Relaxed structures from a DFT study of anatase TiO2 with 2 Sc for Ti and 2 F for O in 8 formula units; lowest arrangement found, stress-free

They can include metastable forms, forms that only their symmetry keeps from distorting, and reference structures, such as a clean host or a free molecule. Many lattices were held, and may come from another functional. Learned potentials proposed many of the starting structures, and made any amorphous part.

A crystal, started in the anatase structure (ScTi3O7F), loosely relaxed in PBEsol with the lattice free:
{"group": "Cm", "cell": {"a": 7.607, "b": 7.691, "c": 9.857, "beta": 90.16}, "sites": [["F", "2a", 0.0079, 0, 0.7539], ["F", "2a", 0.2628, 0, 0.52], ["O", "2a", 0.2288, 0, 0.9444], ["O", "2a", 0.2417, 0.5, 0.5299], ["O", "2a", 0.2752, 0.5, 0.9558], ["O", "2a", 0.494, 0.5, 0.2206], ["O", "2a", 0.4962, 0, 0.7966], ["O", "2a", 0.4982, 0, 0.226], ["O", "4b", 0.001, 0.2425, 0.4606], ["O", "4b", 0.0075, 0.2454, 0.0618], ["O", "4b", 0.2499, 0.2484, 0.2975], ["O", "4b", 0.2533, 0.2347, 0.6905], ["Sc", "2a", 0.0046, 0.5, 0.0087], ["Sc", "2a", 0.2476, 0.5, 0.7469], ["Ti", "2a", 0.2654, 0, 0.7573], ["Ti", "2a", 0.4968, 0.5, 0.03], ["Ti", "4b", 0.0004, 0.2559, 0.2566], ["Ti", "4b", 0.2504, 0.2631, 0.4965]]}

A crystal, started in the anatase structure (ScTi3O7F), loosely relaxed in PBEsol with the lattice free:
{"group": "Cm", "cell": {"a": 7.589, "b": 7.747, "c": 9.792, "beta": 90.22}, "sites": [["F", "2a", 0.262, 0.5, 0.9719], ["F", "2a", 0.4959, 0, 0.7533], ["O", "2a", 0.0023, 0.5, 0.279], ["O", "2a", 0.0059, 0, 0.2736], ["O", "2a", 0.0096, 0, 0.7057], ["O", "2a", 0.2295, 0.5, 0.544], ["O", "2a", 0.2379, 0, 0.9722], ["O", "2a", 0.2781, 0, 0.5582], ["O", "4b", 0.0007, 0.2583, 0.0377], ["O", "4b", 0.251, 0.2417, 0.8067], ["O", "4b", 0.2518, 0.2512, 0.2028], ["O", "4b", 0.499, 0.2458, 0.4392], ["Sc", "2a", 0.0044, 0, 0.492], ["Sc", "2a", 0.2562, 0.5, 0.7501], ["Ti", "2a", 0.0052, 0.5, 0.4699], ["Ti", "2a", 0.2385, 0, 0.751], ["Ti", "4b", 0.0007, 0.2435, 0.2444], ["Ti", "4b", 0.2513, 0.233, 0.0018]]}

A crystal, started in the anatase structure (ScTi3O7F), loosely relaxed in PBEsol with the lattice free:
{"group": "Cm", "cell": {"a": 7.674, "b": 7.653, "c": 9.741, "beta": 90.56}, "sites": [["F", "2a", 0.25, 0, 0.5407], ["F", "2a", 0.4913, 0, 0.7138], ["O", "2a", 0.0175, 0.5, 0.2858], ["O", "2a", 0.2236, 0.5, 0.5513], ["O", "2a", 0.2438, 0, 0.9726], ["O", "2a", 0.2567, 0.5, 0.968], ["O", "2a", 0.4819, 0.5, 0.7094], ["O", "2a", 0.5, 0.5, 0.2801], ["O", "4b", 0.2344, 0.2595, 0.8051], ["O", "4b", 0.2492, 0.2459, 0.2088], ["O", "4b", 0.4793, 0.2422, 0.447], ["O", "4b", 0.4968, 0.2446, 0.0447], ["Sc", "2a", 0.2336, 0, 0.7657], ["Sc", "2a", 0.4749, 0.5, 0.4949], ["Ti", "2a", 0.0062, 0.5, 0.4774], ["Ti", "2a", 0.2573, 0.5, 0.7634], ["Ti", "4b", 0.2451, 0.2501, 0.0063], ["Ti", "4b", 0.4989, 0.2553, 0.2449]]}

A crystal, started in the anatase structure (ScTi3O7F), loosely relaxed in PBEsol with the lattice free:
{"group": "C2/m", "cell": {"a": 7.735, "b": 7.624, "c": 9.676, "beta": 90.83}, "sites": [["F", "4i", 0.1277, 0.5, 0.9132], ["O", "4i", 0.1115, 0, 0.341], ["O", "4i", 0.1209, 0, 0.9239], ["O", "4i", 0.1235, 0.5, 0.346], ["O", "8j", 0.127, 0.2524, 0.5828], ["O", "8j", 0.1293, 0.2401, 0.1764], ["Sc", "4i", 0.1337, 0.5, 0.1379], ["Ti", "4i", 0.1033, 0, 0.1345], ["Ti", "8j", 0.1237, 0.2496, 0.3814]]}

A crystal, started in the anatase structure (ScTi3O7F), loosely relaxed in PBEsol with the lattice free:
{"group": "P-42_1m", "cell": {"a": 5.425, "c": 9.735}, "sites": [["F", "2c", 0, 0.5, 0.7333], ["O", "2c", 0, 0.5, 0.2709], ["O", "4d", 0, 0, 0.2029], ["O", "4e", 0.2455, 0.7455, 0.5673], ["O", "4e", 0.2472, 0.7472, 0.9632], ["Sc", "2c", 0, 0.5, 0.494], ["Ti", "2a", 0, 0, 0], ["Ti", "4e", 0.2363, 0.2637, 0.2405]]}

A crystal, started in the anatase structure (ScTi3O7F), relaxed in PBEsol with the lattice free:
{"group": "C2/m", "cell": {"a": 7.582, "b": 7.697, "c": 9.878, "beta": 91.28}, "sites": [["F", "4i", 0.1097, 0, 0.5925], ["O", "4i", 0.1266, 0.5, 0.1529], ["O", "4i", 0.1416, 0.5, 0.5798], ["O", "4i", 0.1487, 0, 0.1575], ["O", "8j", 0.1159, 0.2436, 0.3166], ["O", "8j", 0.1221, 0.2419, 0.9193], ["Sc", "4i", 0.1161, 0.5, 0.3674], ["Ti", "4i", 0.139, 0, 0.3443], ["Ti", "8j", 0.128, 0.2567, 0.1199]]}

A crystal, started in the anatase structure (ScTi3O7F), relaxed in r2SCAN+rVV10 with the lattice free:
{"group": "C2/m", "cell": {"a": 7.604, "b": 7.699, "c": 9.838, "beta": 91.1}, "sites": [["F", "4i", 0.1103, 0, 0.5904], ["O", "4i", 0.1256, 0.5, 0.1523], ["O", "4i", 0.141, 0.5, 0.5809], ["O", "4i", 0.1468, 0, 0.1577], ["O", "8j", 0.1165, 0.2432, 0.3179], ["O", "8j", 0.1224, 0.2419, 0.9187], ["Sc", "4i", 0.1167, 0.5, 0.3677], ["Ti", "4i", 0.1394, 0, 0.3463], ["Ti", "8j", 0.1274, 0.2562, 0.1198]]}

A crystal, started in the anatase structure (ScTi3O7F), relaxed in LDA with the lattice free:
{"group": "C2/m", "cell": {"a": 7.546, "b": 7.622, "c": 9.726, "beta": 91.05}, "sites": [["F", "4i", 0.1119, 0, 0.5872], ["O", "4i", 0.1282, 0.5, 0.1531], ["O", "4i", 0.1401, 0.5, 0.5813], ["O", "4i", 0.1469, 0, 0.158], ["O", "8j", 0.1137, 0.243, 0.319], ["O", "8j", 0.1224, 0.2428, 0.9184], ["Sc", "4i", 0.1166, 0.5, 0.3678], ["Ti", "4i", 0.1386, 0, 0.3485], ["Ti", "8j", 0.1272, 0.2554, 0.1201]]}
